Relaxed structures from a DFT study of the reaction H* + H* → H2(g) (recombinative desorption) at the two atoms of one dimer (Si-H and Si-H) on otherwise clean Si(001)-2×1, with one Sn atom just under the site

They can include metastable forms and reference structures, such as a clean host or a free molecule. Learned potentials proposed many of the starting structures, and made any amorphous part.

A slab (H34Si111Sn), relaxed in r2SCAN+rVV10 with the first 64 atoms held:
146
Lattice="15.3748 0 0 0 15.3748 0 0 0 22.5" pbc="T T F"
H 1.922 0.789 6
H 5.766 0.789 6
H 9.609 0.789 6
H 13.453 0.789 6
H 1.922 3.055 6
H 5.766 3.055 6
H 9.609 3.055 6
H 13.453 3.055 6
H 1.922 4.633 6
H 5.766 4.633 6
H 9.609 4.633 6
H 13.453 4.633 6
H 1.922 6.899 6
H 5.766 6.899 6
H 9.609 6.899 6
H 13.453 6.899 6
H 1.922 8.476 6
H 5.766 8.476 6
H 9.609 8.476 6
H 13.453 8.476 6
H 1.922 10.742 6
H 5.766 10.742 6
H 9.609 10.742 6
H 13.453 10.742 6
H 1.922 12.32 6
H 5.766 12.32 6
H 9.609 12.32 6
H 13.453 12.32 6
H 1.922 14.586 6
H 5.766 14.586 6
H 9.609 14.586 6
H 13.453 14.586 6
Si 1.922 1.922 6.968
Si 5.766 1.922 6.968
Si 9.609 1.922 6.968
Si 13.453 1.922 6.968
Si 1.922 5.766 6.968
Si 5.766 5.766 6.968
Si 9.609 5.766 6.968
Si 13.453 5.766 6.968
Si 1.922 9.609 6.968
Si 5.766 9.609 6.968
Si 9.609 9.609 6.968
Si 13.453 9.609 6.968
Si 1.922 13.453 6.968
Si 5.766 13.453 6.968
Si 9.609 13.453 6.968
Si 13.453 13.453 6.968
Si 0 1.922 8.327
Si 3.844 1.922 8.327
Si 7.687 1.922 8.327
Si 11.531 1.922 8.327
Si 0 5.766 8.327
Si 3.844 5.766 8.327
Si 7.687 5.766 8.327
Si 11.531 5.766 8.327
Si 0 9.609 8.327
Si 3.844 9.609 8.327
Si 7.687 9.609 8.327
Si 11.531 9.609 8.327
Si 0 13.453 8.327
Si 3.844 13.453 8.327
Si 7.687 13.453 8.327
Si 11.531 13.453 8.327
Si 3.915 0.001 9.685
Si 7.677 0.001 9.689
Si 11.598 0 9.681
Si 15.365 -0.001 9.684
Si 3.854 3.837 9.68
Si 7.632 3.848 9.695
Si 11.546 3.841 9.683
Si 15.308 3.841 9.677
Si 3.897 7.692 9.678
Si 7.66 7.684 9.686
Si 11.586 7.69 9.678
Si 15.349 7.688 9.683
Si 3.87 11.529 9.689
Si 7.633 11.529 9.689
Si 11.547 11.533 9.684
Si 15.32 11.534 9.676
Si 1.96 -0.001 10.941
Si 9.648 0.006 10.947
Si 1.884 3.836 10.935
Si 1.94 7.688 10.937
Si 9.633 7.69 10.934
Si 1.897 11.529 10.939
Si 9.593 3.857 10.961
Si 9.588 11.526 10.957
Si 5.725 3.832 11.136
Si 13.424 3.841 11.135
Si 5.773 7.698 11.139
Si 13.469 7.686 11.138
Si 13.434 11.544 11.124
Si 13.487 15.372 11.136
Si 5.801 0.005 11.151
Si 5.746 11.521 11.153
Si 1.928 1.92 12.27
Si 9.623 1.929 12.28
Si 1.864 5.761 12.251
Si 9.62 5.785 12.265
Si 1.923 9.608 12.267
Si 9.585 9.597 12.27
Si 1.927 13.45 12.265
Si 9.615 13.457 12.278
Si 13.463 1.917 12.539
Si 5.627 5.764 12.505
Si 13.444 5.761 12.548
Si 13.474 9.626 12.52
Si 13.458 13.453 12.549
Si 5.78 1.925 12.571
Si 5.783 9.604 12.577
Si 5.768 13.452 12.552
Si 11.446 9.592 13.748
Si 3.741 1.818 13.814
Si 11.451 1.802 13.803
Si 0.107 2.026 13.801
Si 7.824 1.98 13.826
Si 0.079 5.653 13.804
Si 11.422 5.805 13.791
Si 3.652 5.877 13.781
Si 3.737 9.498 13.804
Si 0.106 9.724 13.799
Si 7.83 9.69 13.823
Si 0.112 13.345 13.8
Si 7.79 13.337 13.811
Si 3.74 13.556 13.805
Si 11.437 13.574 13.815
Sn 7.719 5.683 14.004
Si 0.996 -0.001 14.535
Si 2.821 3.837 14.538
Si 0.97 7.687 14.531
Si 2.854 11.527 14.539
Si 10.501 11.575 14.539
Si 8.705 15.331 14.522
Si 10.524 3.78 14.574
Si 10.821 7.728 15.04
Si 8.434 7.858 15.163
Si 10.923 0.001 15.276
Si 0.599 3.839 15.267
Si 3.189 7.685 15.261
Si 0.628 11.534 15.264
Si 8.29 11.532 15.251
Si 3.217 15.372 15.262
Si 8.379 3.626 15.46
H 11.472 7.738 16.381
H 8.011 8.002 16.586

A slab (H34Si111Sn), relaxed in r2SCAN+rVV10 with the first 64 atoms held:
146
Lattice="15.3748 0 0 0 15.3748 0 0 0 22.5" pbc="T T F"
H 1.922 0.789 6
H 5.766 0.789 6
H 9.609 0.789 6
H 13.453 0.789 6
H 1.922 3.055 6
H 5.766 3.055 6
H 9.609 3.055 6
H 13.453 3.055 6
H 1.922 4.633 6
H 5.766 4.633 6
H 9.609 4.633 6
H 13.453 4.633 6
H 1.922 6.899 6
H 5.766 6.899 6
H 9.609 6.899 6
H 13.453 6.899 6
H 1.922 8.476 6
H 5.766 8.476 6
H 9.609 8.476 6
H 13.453 8.476 6
H 1.922 10.742 6
H 5.766 10.742 6
H 9.609 10.742 6
H 13.453 10.742 6
H 1.922 12.32 6
H 5.766 12.32 6
H 9.609 12.32 6
H 13.453 12.32 6
H 1.922 14.586 6
H 5.766 14.586 6
H 9.609 14.586 6
H 13.453 14.586 6
Si 1.922 1.922 6.968
Si 5.766 1.922 6.968
Si 9.609 1.922 6.968
Si 13.453 1.922 6.968
Si 1.922 5.766 6.968
Si 5.766 5.766 6.968
Si 9.609 5.766 6.968
Si 13.453 5.766 6.968
Si 1.922 9.609 6.968
Si 5.766 9.609 6.968
Si 9.609 9.609 6.968
Si 13.453 9.609 6.968
Si 1.922 13.453 6.968
Si 5.766 13.453 6.968
Si 9.609 13.453 6.968
Si 13.453 13.453 6.968
Si 0 1.922 8.327
Si 3.844 1.922 8.327
Si 7.687 1.922 8.327
Si 11.531 1.922 8.327
Si 0 5.766 8.327
Si 3.844 5.766 8.327
Si 7.687 5.766 8.327
Si 11.531 5.766 8.327
Si 0 9.609 8.327
Si 3.844 9.609 8.327
Si 7.687 9.609 8.327
Si 11.531 9.609 8.327
Si 0 13.453 8.327
Si 3.844 13.453 8.327
Si 7.687 13.453 8.327
Si 11.531 13.453 8.327
Si 3.87 0.002 9.692
Si 7.627 0.001 9.685
Si 15.32 -0.001 9.676
Si 3.895 3.837 9.677
Si 7.67 3.845 9.694
Si 11.58 3.844 9.69
Si 15.345 3.843 9.682
Si 3.85 7.693 9.679
Si 7.631 7.684 9.687
Si 11.553 7.687 9.679
Si 15.305 7.688 9.679
Si 3.912 11.532 9.683
Si 7.677 11.531 9.689
Si 11.593 11.531 9.684
Si 15.365 11.532 9.681
Si 11.551 15.373 9.681
Si 1.896 0.003 10.94
Si 1.938 3.843 10.933
Si 1.881 7.696 10.938
Si 9.593 7.668 10.941
Si 1.959 11.534 10.94
Si 9.584 15.367 10.939
Si 9.631 3.845 10.972
Si 9.642 11.517 10.955
Si 5.777 3.825 11.132
Si 13.47 3.85 11.144
Si 5.726 7.702 11.128
Si 13.425 7.685 11.143
Si 5.799 11.538 11.145
Si 13.489 11.533 11.131
Si 13.435 15.37 11.127
Si 5.748 0.008 11.158
Si 1.926 1.926 12.266
Si 9.628 1.905 12.276
Si 1.861 5.768 12.251
Si 9.668 5.767 12.286
Si 1.927 9.614 12.271
Si 9.663 9.584 12.259
Si 9.621 13.448 12.276
Si 1.93 13.456 12.267
Si 13.469 1.911 12.528
Si 5.604 5.762 12.484
Si 13.461 9.618 12.536
Si 13.468 13.454 12.536
Si 5.785 1.928 12.585
Si 13.427 5.767 12.563
Si 5.766 9.614 12.554
Si 5.778 13.458 12.564
Si 0.107 1.813 13.796
Si 7.837 1.77 13.832
Si 3.735 2.039 13.81
Si 11.463 2.006 13.796
Si 3.645 5.654 13.783
Si 11.415 5.716 13.835
Si 0.073 5.875 13.8
Si 0.103 9.509 13.798
Si 7.831 9.631 13.76
Si 3.739 9.724 13.815
Si 11.444 9.674 13.784
Si 3.742 13.355 13.808
Si 11.451 13.35 13.798
Si 0.112 13.561 13.798
Si 7.807 13.592 13.826
Sn 7.677 5.835 13.993
Si 2.844 0.008 14.536
Si 0.97 3.847 14.535
Si 2.823 7.701 14.532
Si 0.992 11.533 14.538
Si 8.767 11.612 14.512
Si 10.568 15.366 14.547
Si 8.827 3.688 14.683
Si 10.954 7.725 15.01
Si 8.572 7.916 15.185
Si 10.976 11.518 15.234
Si 0.622 0.001 15.261
Si 11.059 3.821 15.266
Si 3.192 3.85 15.271
Si 0.604 7.692 15.255
Si 3.216 11.542 15.268
Si 8.347 15.358 15.307
H 11.531 7.741 16.387
H 8.064 8.042 16.579

A slab (H34Si111Sn), relaxed in r2SCAN+rVV10 with the first 64 atoms held:
146
Lattice="15.3748 0 0 0 15.3748 0 0 0 25" pbc="T T F"
H 1.922 0.789 6
H 5.766 0.789 6
H 9.609 0.789 6
H 13.453 0.789 6
H 1.922 3.055 6
H 5.766 3.055 6
H 9.609 3.055 6
H 13.453 3.055 6
H 1.922 4.633 6
H 5.766 4.633 6
H 9.609 4.633 6
H 13.453 4.633 6
H 1.922 6.899 6
H 5.766 6.899 6
H 9.609 6.899 6
H 13.453 6.899 6
H 1.922 8.476 6
H 5.766 8.476 6
H 9.609 8.476 6
H 13.453 8.476 6
H 1.922 10.742 6
H 5.766 10.742 6
H 9.609 10.742 6
H 13.453 10.742 6
H 1.922 12.32 6
H 5.766 12.32 6
H 9.609 12.32 6
H 13.453 12.32 6
H 1.922 14.586 6
H 5.766 14.586 6
H 9.609 14.586 6
H 13.453 14.586 6
Si 1.922 1.922 6.968
Si 5.766 1.922 6.968
Si 9.609 1.922 6.968
Si 13.453 1.922 6.968
Si 1.922 5.766 6.968
Si 5.766 5.766 6.968
Si 9.609 5.766 6.968
Si 13.453 5.766 6.968
Si 1.922 9.609 6.968
Si 5.766 9.609 6.968
Si 9.609 9.609 6.968
Si 13.453 9.609 6.968
Si 1.922 13.453 6.968
Si 5.766 13.453 6.968
Si 9.609 13.453 6.968
Si 13.453 13.453 6.968
Si 0 1.922 8.327
Si 3.844 1.922 8.327
Si 7.687 1.922 8.327
Si 11.531 1.922 8.327
Si 0 5.766 8.327
Si 3.844 5.766 8.327
Si 7.687 5.766 8.327
Si 11.531 5.766 8.327
Si 0 9.609 8.327
Si 3.844 9.609 8.327
Si 7.687 9.609 8.327
Si 11.531 9.609 8.327
Si 0 13.453 8.327
Si 3.844 13.453 8.327
Si 7.687 13.453 8.327
Si 11.531 13.453 8.327
Si 3.915 0.001 9.684
Si 7.677 0.001 9.689
Si 11.598 0 9.681
Si 15.365 -0.001 9.685
Si 3.854 3.837 9.68
Si 7.632 3.848 9.695
Si 11.546 3.841 9.683
Si 15.308 3.841 9.677
Si 3.897 7.692 9.677
Si 7.66 7.684 9.686
Si 11.587 7.69 9.678
Si 15.349 7.689 9.683
Si 3.869 11.529 9.688
Si 7.632 11.529 9.69
Si 11.548 11.533 9.685
Si 15.32 11.534 9.676
Si 9.648 0.005 10.946
Si 1.884 3.836 10.935
Si 1.941 7.689 10.936
Si 9.633 7.69 10.934
Si 1.897 11.529 10.939
Si 1.96 15.373 10.941
Si 9.594 3.857 10.961
Si 9.588 11.526 10.957
Si 5.724 3.832 11.136
Si 13.424 3.841 11.135
Si 5.773 7.698 11.138
Si 13.469 7.686 11.139
Si 13.434 11.544 11.124
Si 13.488 15.372 11.136
Si 5.801 0.005 11.151
Si 5.745 11.521 11.153
Si 1.928 1.92 12.27
Si 9.624 1.928 12.279
Si 1.864 5.762 12.251
Si 9.62 5.785 12.265
Si 1.924 9.608 12.268
Si 9.585 9.597 12.27
Si 1.928 13.45 12.267
Si 9.616 13.457 12.278
Si 13.463 1.917 12.539
Si 5.626 5.764 12.505
Si 13.445 5.761 12.548
Si 13.474 9.626 12.521
Si 13.459 13.453 12.55
Si 5.779 1.925 12.571
Si 5.782 9.603 12.577
Si 5.767 13.452 12.551
Si 11.445 9.594 13.749
Si 3.741 1.818 13.815
Si 11.451 1.802 13.802
Si 0.107 2.025 13.801
Si 7.825 1.979 13.825
Si 0.079 5.653 13.804
Si 11.422 5.806 13.791
Si 3.652 5.877 13.782
Si 3.737 9.496 13.806
Si 0.107 9.725 13.799
Si 7.829 9.689 13.822
Si 0.112 13.344 13.8
Si 7.789 13.337 13.81
Si 3.74 13.556 13.807
Si 11.437 13.573 13.816
Sn 7.718 5.683 14.004
Si 0.995 -0.001 14.537
Si 2.821 3.836 14.538
Si 0.97 7.687 14.531
Si 2.851 11.526 14.538
Si 10.5 11.577 14.542
Si 8.705 15.33 14.522
Si 10.524 3.781 14.574
Si 10.82 7.729 15.04
Si 8.434 7.858 15.163
Si 8.287 11.532 15.249
Si 10.924 0.002 15.276
Si 0.6 3.838 15.266
Si 3.189 7.684 15.262
Si 0.627 11.533 15.266
Si 3.216 15.372 15.263
Si 8.379 3.625 15.458
H 11.471 7.738 16.381
H 8.009 8 16.586
